Relaxed surfaces of RbTi5O8 (Cm)

Miller indices refer to the conventional cell with roughly a = 10.3 Å, b = 6.0 Å, c = 12.5 Å, beta = 112.8°. A slab's termination, or an adsorbate's site, needn't be the most stable one. Unless it was free, the lattice is the bulk crystal's, which may come from another functional.

A (001) slab (16 O, 2 Rb and 10 Ti atoms, net moment 3.9 μB), relaxed in r2SCAN with the first 10 atoms held:
28
Lattice="5.9604 0 0 2.9802 5.1589 0 0 0 27.3098" pbc="T T F"
O 1.553 0.906 12.285
O 4.407 0.906 12.285
O 5.96 3.661 12.399
O 2.98 3.358 12.527
Ti 4.356 4.468 13.512
Ti 7.565 4.468 13.512
O 2.98 0.134 14.794
O 5.96 0.184 14.802
O 4.504 2.931 14.894
O 7.416 2.931 14.894
Rb 5.96 3.173 8.073
O 2.98 1.859 10.189
O 4.526 4.372 10.169
O 7.395 4.372 10.169
O 5.96 1.864 10.351
Ti 2.98 0.175 10.983
Ti 5.96 0.002 11.303
Ti 4.444 2.714 11.315
Ti 7.477 2.714 11.315
Ti 1.571 1.179 15.913
Ti 4.39 1.179 15.913
Ti 2.98 3.608 16.124
Ti 5.96 3.641 16.138
O 5.96 1.937 16.934
O 4.505 4.585 16.994
O 7.416 4.585 16.994
O 2.98 1.935 17.125
Rb 2.98 0.282 19.208

A (001) slab (16 O, 2 Rb and 10 Ti atoms, net moment 3.2 μB), relaxed in r2SCAN with the first 10 atoms held:
28
Lattice="5.9604 0 0 2.9802 5.1589 0 0 0 25.1491" pbc="T T F"
Ti 2.98 0.162 11.07
Ti 4.444 2.71 11.347
Ti 7.477 2.71 11.347
Ti 5.96 0.004 11.381
O 1.553 0.906 12.332
O 4.407 0.906 12.332
O 5.96 3.661 12.447
O 2.98 3.358 12.574
Ti 4.356 4.468 13.559
Ti 7.565 4.468 13.559
Rb 5.96 0.048 8.073
Rb 5.96 3.381 8.082
O 2.98 1.875 10.224
O 4.494 4.385 10.178
O 7.427 4.385 10.178
O 5.96 1.853 10.33
O 2.98 0.147 14.82
O 5.96 0.204 14.832
O 4.451 3 14.994
O 7.47 3 14.994
Ti 1.557 1.216 15.928
Ti 4.404 1.216 15.928
Ti 2.98 3.742 16.289
Ti 5.96 3.7 16.259
O 5.96 1.953 16.909
O 2.98 2.001 17.02
O 4.495 4.68 17.007
O 7.426 4.68 17.007
